MgLaCoGe2 (I-4m2)

This crystal was built from MgLaPtGe2 (I-4m2; itself a constructed crystal) by replacing Pt by Co.

Method
r2SCAN: meta-GGA DFT (our DFT code), gave the structure
HSE06: hybrid DFT (our DFT code), relaxed for itself
PBEsol: plane-wave DFT (our DFT code), relaxed for itself
PET-OMat-S: machine-learned potential, relaxed for itself

Computing times, on virtual CPUs of a shared AMD EPYC server
Method | k-points | One run
r2SCAN (our DFT code) | 9×9×9 | 1.8 min on 1 CPU
PBEsol (our DFT code) | 9×9×9 | 65 s on 1 CPU
r2SCAN+SOC (VASP) | 9×9×9 | not given
revTPSS (VASP) | 9×9×9 | not given
HSE06 (our DFT code) | 7×7×7 | 80 s on 6 CPUs
PET-OMat-S | n/a | under 1 s on 1 CPU
PBEsol+DMFT (w2dynamics) | 10×10×10 | not given
One run is the wall time to compute the 5-atom cell from scratch, at fixed geometry with those k-points, plus any analysis of its bands, orbitals and charges, which differs between methods. DMFT's k-points and times are for primitive cells, which can have fewer atoms, and one run covers its bands and all the iterations of its loop.

r2SCAN tends to overstate a metal's moments. HSE06 tends to make a metal's bands too wide and its moments too large, so a GGA is often nearer to measurement. The density of states is a broadened average over interpolated bands, and can be 20% or more from the value at the Fermi level itself. Bulk MgLaCoGe2 was computed with parallel spins. At its relaxed geometry under PBEsol, the lower of two antiparallel starts ends within 15 meV per magnetic atom, so the true order is left open. That test may not hold for r2SCAN, which finds much larger moments.

Properties
Property | r2SCAN | HSE06 | PBEsol | PET-OMat-S
Formation energy (eV/atom) | −0.492 | −0.557 | −0.500 | −0.488
Spin moment per atom (μB) | 0.28 | 0.31 | 0.11 | n/a
Volume per atom (Å³) | 19.61 | 20.06 | 18.68 | 19.50
Density of states at E_F (states/eV per atom) | 0.51 | 0.35 | 0.71 | n/a
Highest phonon at Γ (cm⁻¹) | n/a | 342 | 328 | 312

It has no band gap in r2SCAN. It has none in HSE06 either. Local-orbital PBEsol in the program CP2K has no result, as it didn't converge within the allowed steps. Dynamical mean-field theory (PBEsol+DMFT in w2dynamics; U = 7.3 eV and J = 0.88 eV on Co d; no 4f states) describes the paramagnet at 600 K. Such results depend on U and J. The paramagnet is a Fermi liquid. It has a mass enhancement of 2.0 and no large unscreened d moment.

Stability
At 0 K, r2SCAN finds it unstable against strain, though PBEsol finds no imaginary vibration at the zone centre.

Structure
The crystal is tetragonal (I-4m2). Its primitive cell in POSCAR format:
MgLaCoGe2
1.0
-4.2382 0 0
0 4.2382 0
2.1191 -2.1191 -5.4595
Mg Ge La Co
1 2 1 1
Direct
0.25 0.75 0.5
0.6178 0.6178 0.2356
0.3822 0.3822 0.7644
0 0 0
0.75 0.25 0.5